Relaxed structures: R-3m SrCN2(01-12) on Pm-3m SrZrO3(100)

3 cells of SrCN2(01-12) on 4 of SrZrO3(100), with [2-1-10] along [010]; the film is strained by +4.8% and −0.2% in the plane and +1.4% along its normal. The learned potential PET-MAD placed the film on the substrate, for up to three pairs of terminations. DFT then relaxed up to 6 Å on each side of the interface, with the rest of the substrate held and the rest of the film rigid, and the same atoms of each slab alone.

The interface (18 C, 36 N, 60 O, 38 Sr and 20 Zr atoms), relaxed in r2SCAN+rVV10:
172
Lattice="4.1398 0 0 0 16.5593 0 0 0 50.4" pbc="T T F"
O 2.052 2.053 6.77
O 2.052 6.193 6.77
O 2.052 10.333 6.77
O 2.052 14.473 6.77
Sr 0.012 0.011 7.08
Sr 0.012 4.151 7.08
Sr 0.012 8.29 7.08
Sr 0.012 12.43 7.08
Zr 2.069 2.069 8.795
Zr 2.069 6.209 8.795
Zr 2.069 10.349 8.795
Zr 2.069 14.488 8.795
O 4.137 2.063 8.852
O 2.067 4.137 8.851
O 4.137 6.203 8.852
O 2.067 8.277 8.851
O 4.137 10.342 8.852
O 2.067 12.416 8.851
O 4.137 14.482 8.852
O 2.067 16.556 8.851
O 2.069 2.069 10.927
O 2.069 6.209 10.927
O 2.069 10.348 10.927
O 2.069 14.488 10.927
Sr 0 4.137 10.987
Sr 0 8.277 10.987
Sr 0 12.417 10.987
Sr 0 16.557 10.987
O 2.07 0 12.982
O 0 2.07 12.982
Zr 2.07 2.07 12.982
O 2.07 4.14 12.982
O 0 6.21 12.982
Zr 2.07 6.21 12.982
O 2.07 8.28 12.982
O 0 10.35 12.982
Zr 2.07 10.35 12.982
O 2.07 12.419 12.982
O 0 14.489 12.982
Zr 2.07 14.489 12.982
Sr 0 0 15.052
O 2.07 2.07 15.052
Sr 0 4.14 15.052
O 2.07 6.21 15.052
Sr 0 8.28 15.052
O 2.07 10.35 15.052
Sr 0 12.419 15.052
O 2.07 14.489 15.052
O 2.07 0 17.122
O 0 2.07 17.122
Zr 2.07 2.07 17.122
O 2.07 4.14 17.122
O 0 6.21 17.122
Zr 2.07 6.21 17.122
O 2.07 8.28 17.122
O 0 10.35 17.122
Zr 2.07 10.35 17.122
O 2.07 12.419 17.122
O 0 14.489 17.122
Zr 2.07 14.489 17.122
Sr 0 0 19.192
O 2.07 2.07 19.192
Sr 0 4.14 19.192
O 2.07 6.21 19.192
Sr 0 8.28 19.192
O 2.07 10.35 19.192
Sr 0 12.419 19.192
O 2.07 14.489 19.192
O 2.071 4.142 20.997
O 2.071 12.424 20.984
Zr 2.07 2.109 21.239
O 0 6.312 21.225
Zr 2.07 14.459 21.248
O 0 1.965 21.264
Zr 2.07 6.198 21.262
O 0 10.344 21.299
Zr 2.07 10.374 21.271
O 0 14.541 21.322
O 2.07 16.548 21.4
O 2.07 8.301 21.505
Sr 0 0.016 23.176
O 2.07 2.408 23.296
O 2.07 5.824 23.302
O 2.07 10.803 23.337
Sr 0 12.428 23.3
O 2.07 14.042 23.315
Sr 0 8.306 23.381
Sr 4.139 4.128 23.492
O 2.07 16.536 24.685
O 2.07 8.31 25.063
O 0.001 6.341 25.224
Zr 2.069 1.98 25.261
Zr 2.07 6.164 25.3
O 0 10.295 25.258
Zr 2.07 10.452 25.346
O 0 14.429 25.332
Zr 2.07 14.541 25.262
O 0 2.085 25.365
O 2.071 4.083 25.547
O 2.07 12.497 25.866
Sr 0 8.26 27.341
N 2.069 1.177 27.517
N 2.071 6.618 27.548
N 2.07 9.886 27.577
N 2.07 15.271 27.602
C 2.069 16.504 27.563
Sr 0 13.289 27.755
Sr 4.138 2.904 27.904
C 2.069 5.488 28.041
C 2.07 10.967 28.193
N 2.067 4.358 28.49
N 2.07 11.988 28.848
N 0 8.419 30.134
N 0 13.905 30.381
N 4.138 2.874 30.525
C 4.139 7.34 30.731
Sr 2.07 10.039 30.815
Sr 2.07 15.438 30.78
C 4.139 1.708 30.918
Sr 2.068 4.545 30.948
C 0 12.791 30.907
N 0 0.533 31.301
N 4.139 6.256 31.332
N 0 11.669 31.413
N 2.07 4.191 33.372
N 2.07 9.711 33.372
N 2.07 15.23 33.372
Sr 4.139 0.353 33.962
C 2.071 3.114 33.963
Sr 4.139 5.872 33.962
C 2.071 8.633 33.963
Sr 4.139 11.392 33.962
C 2.071 14.153 33.963
N 2.073 2.037 34.554
N 2.073 7.556 34.554
N 2.073 13.076 34.554
N 0 0.079 36.533
N 0 5.599 36.533
N 0 11.119 36.533
Sr 2.069 1.761 37.124
C 0.001 4.522 37.125
Sr 2.069 7.281 37.124
C 0.001 10.041 37.125
Sr 2.069 12.8 37.124
C 0.001 15.561 37.125
N 0.003 3.445 37.716
N 0.003 8.964 37.716
N 0.003 14.484 37.716
N 2.067 1.491 39.74
N 2.067 7.011 39.74
N 2.067 12.531 39.74
C 2.067 0.351 40.203
C 2.067 5.871 40.203
C 2.067 11.391 40.203
Sr 4.138 3.109 40.287
Sr 4.138 8.629 40.287
Sr 4.138 14.149 40.287
N 2.068 4.734 40.668
N 2.068 10.253 40.668
N 2.068 15.773 40.668
N 4.137 3.074 42.948
N 4.137 8.594 42.948
N 4.137 14.114 42.948
Sr 2.066 4.702 43.224
Sr 2.066 10.222 43.224
Sr 2.066 15.741 43.224
C 4.136 1.875 43.269
C 4.136 7.395 43.269
C 4.136 12.914 43.269
N 4.135 0.688 43.552
N 4.135 6.208 43.552
N 4.135 11.727 43.552

The strained slab of R-3m SrCN2(01-12) alone (18 C, 36 N and 18 Sr atoms), relaxed in r2SCAN+rVV10:
72
Lattice="4.1398 0 0 0 16.5593 0 0 0 30.24" pbc="T T F"
N 2.072 1.432 7.168
N 2.071 6.952 7.169
N 2.07 12.472 7.169
C 2.071 0.239 7.438
C 2.071 5.758 7.438
C 2.071 11.278 7.438
Sr 0.002 2.937 7.464
Sr 0.001 8.457 7.464
Sr 0 13.976 7.464
N 2.072 4.553 7.729
N 2.071 10.073 7.729
N 2.07 15.592 7.73
N 0.001 2.952 10.013
N 0 8.472 10.013
N 0 13.991 10.013
Sr 2.071 4.573 10.384
Sr 2.07 10.093 10.384
Sr 2.07 15.613 10.384
C 0 1.809 10.47
C 0 7.329 10.47
C 0 12.848 10.47
N 4.139 0.662 10.92
N 0 6.182 10.92
N 0 11.701 10.92
N 2.07 4.237 12.941
N 2.07 9.757 12.941
N 2.07 15.276 12.941
Sr 0 0.399 13.531
C 2.072 3.16 13.532
Sr 0 5.919 13.531
C 2.072 8.68 13.532
Sr 0 11.438 13.531
C 2.072 14.199 13.532
N 2.073 2.083 14.123
N 2.073 7.602 14.123
N 2.073 13.122 14.123
N 0 0.125 16.102
N 0 5.645 16.102
N 0 11.165 16.102
Sr 2.07 1.807 16.693
C 0.002 4.568 16.694
Sr 2.07 7.327 16.693
C 0.002 10.088 16.694
Sr 2.07 12.847 16.693
C 0.002 15.607 16.694
N 0.003 3.491 17.285
N 0.003 9.011 17.285
N 0.003 14.53 17.285
N 2.068 1.537 19.309
N 2.068 7.057 19.309
N 2.068 12.577 19.309
C 2.068 0.397 19.773
C 2.068 5.917 19.773
C 2.068 11.437 19.773
Sr 4.138 3.155 19.856
Sr 4.138 8.675 19.856
Sr 4.138 14.195 19.856
N 2.069 4.78 20.237
N 2.069 10.299 20.237
N 2.069 15.819 20.237
N 4.138 3.12 22.517
N 4.138 8.64 22.517
N 4.138 14.16 22.517
C 4.137 1.921 22.838
Sr 2.067 4.748 22.793
C 4.137 7.441 22.838
Sr 2.067 10.268 22.793
C 4.137 12.96 22.838
Sr 2.067 15.787 22.793
N 4.136 0.734 23.122
N 4.136 6.254 23.122
N 4.136 11.774 23.122

The interface (18 C, 36 N, 60 O, 38 Sr and 20 Zr atoms), relaxed in r2SCAN+rVV10:
172
Lattice="4.1398 0 0 0 16.5593 0 0 0 50.4" pbc="T T F"
O 0.002 2.064 6.822
Zr 2.068 2.065 6.809
O 2.075 4.136 6.821
O 0.002 6.204 6.822
Zr 2.068 6.205 6.809
O 2.075 8.276 6.821
O 0.002 10.344 6.822
Zr 2.068 10.345 6.809
O 2.075 12.415 6.821
O 0.002 14.483 6.822
Zr 2.068 14.485 6.809
O 2.075 16.555 6.821
Sr 4.132 4.134 8.642
Sr 4.132 8.274 8.642
Sr 4.132 12.414 8.642
Sr 4.132 16.554 8.642
O 2.075 2.068 8.762
O 2.075 6.208 8.762
O 2.075 10.348 8.762
O 2.075 14.487 8.762
O 0.004 2.07 10.849
O 0.004 6.21 10.849
O 0.004 10.35 10.849
O 0.004 14.489 10.849
O 2.084 -0.001 10.851
Zr 2.071 2.069 10.854
O 2.084 4.139 10.851
Zr 2.071 6.209 10.854
O 2.084 8.279 10.851
Zr 2.071 10.349 10.854
O 2.084 12.418 10.851
Zr 2.071 14.489 10.854
Sr 0 0 12.9
O 2.07 2.07 12.9
Sr 0 4.14 12.9
O 2.07 6.21 12.9
Sr 0 8.28 12.9
O 2.07 10.35 12.9
Sr 0 12.419 12.9
O 2.07 14.489 12.9
O 2.07 0 14.969
O 0 2.07 14.969
Zr 2.07 2.07 14.969
O 2.07 4.14 14.969
O 0 6.21 14.969
Zr 2.07 6.21 14.969
O 2.07 8.28 14.969
O 0 10.35 14.969
Zr 2.07 10.35 14.969
O 2.07 12.419 14.969
O 0 14.489 14.969
Zr 2.07 14.489 14.969
Sr 0 0 17.039
O 2.07 2.07 17.039
Sr 0 4.14 17.039
O 2.07 6.21 17.039
Sr 0 8.28 17.039
O 2.07 10.35 17.039
Sr 0 12.419 17.039
O 2.07 14.489 17.039
O 2.07 0 19.109
O 0 2.07 19.109
Zr 2.07 2.07 19.109
O 2.07 4.14 19.109
O 0 6.21 19.109
Zr 2.07 6.21 19.109
O 2.07 8.28 19.109
O 0 10.35 19.109
Zr 2.07 10.35 19.109
O 2.07 12.419 19.109
O 0 14.489 19.109
Zr 2.07 14.489 19.109
Sr 4.134 4.023 21.113
Sr 4.136 8.378 21.096
Sr 4.126 12.468 21.114
O 2.091 14.565 21.087
Sr 4.126 16.459 21.101
O 2.074 2.257 21.207
O 2.074 6.249 21.236
O 2.074 10.122 21.191
O 2.064 12.426 22.795
O 2.066 16.546 22.942
O 0 14.478 23.095
Zr 2.067 14.465 23.164
Zr 2.068 2.001 23.345
O 4.138 2.146 23.327
O 0 6.237 23.327
Zr 2.069 6.244 23.318
O 4.138 10.292 23.303
Zr 2.067 10.426 23.321
O 2.068 4.136 23.506
O 2.068 8.322 23.58
Sr 4.137 4.221 24.992
Sr 4.137 16.396 24.971
Sr 4.136 8.217 25.115
Sr 4.139 12.605 25.07
O 2.078 14.432 25.152
O 2.07 1.425 25.347
O 2.071 11.059 25.277
O 2.076 6.241 25.437
N 0.003 4.302 27.527
N 0.001 9.767 27.494
N 0.002 15.467 27.493
Sr 2.071 11.294 27.723
C 0.002 14.257 27.673
Sr 2.071 0.485 27.793
Sr 2.072 5.854 27.841
C 0.002 3.136 27.916
C 0.002 8.614 27.908
N 0.002 13.028 27.851
N 0.003 7.423 28.226
N 0.001 1.971 28.298
N 2.072 0.281 30.425
N 2.072 11.338 30.358
N 2.073 5.816 30.487
Sr 0.003 7.412 30.849
C 2.072 10.207 30.848
Sr 0.003 12.954 30.755
Sr 0.002 1.879 30.86
C 2.072 4.666 30.922
C 2.072 15.694 30.866
N 2.073 9.072 31.329
N 2.073 14.539 31.308
N 2.072 3.51 31.354
N 0.003 1.578 33.358
N 0.003 7.098 33.358
N 0.003 12.618 33.358
C 0.005 0.501 33.95
Sr 2.073 3.26 33.948
C 0.005 6.021 33.95
Sr 2.073 8.78 33.948
C 0.005 11.541 33.95
Sr 2.073 14.3 33.948
N 0.006 4.944 34.541
N 0.006 10.464 34.541
N 0.006 15.983 34.541
N 2.073 2.986 36.52
N 2.073 8.506 36.52
N 2.073 14.026 36.52
C 2.075 1.909 37.111
Sr 0.003 4.668 37.11
C 2.075 7.429 37.111
Sr 0.003 10.188 37.11
C 2.075 12.949 37.111
Sr 0.003 15.708 37.11
N 2.076 0.832 37.703
N 2.076 6.352 37.703
N 2.076 11.872 37.703
N 0.001 4.398 39.727
N 0.001 9.918 39.727
N 0.001 15.438 39.727
C 0.001 3.259 40.19
C 0.001 8.778 40.19
C 0.001 14.298 40.19
Sr 2.071 0.497 40.274
Sr 2.071 6.016 40.274
Sr 2.071 11.536 40.274
N 0.002 2.121 40.655
N 0.002 7.641 40.655
N 0.002 13.161 40.655
N 2.07 0.462 42.934
N 2.07 5.981 42.934
N 2.07 11.501 42.934
Sr 0 2.089 43.21
Sr 0 7.609 43.21
Sr 0 13.129 43.21
C 2.07 4.782 43.256
C 2.07 10.302 43.256
C 2.07 15.822 43.256
N 2.069 3.595 43.539
N 2.069 9.115 43.539
N 2.069 14.635 43.539
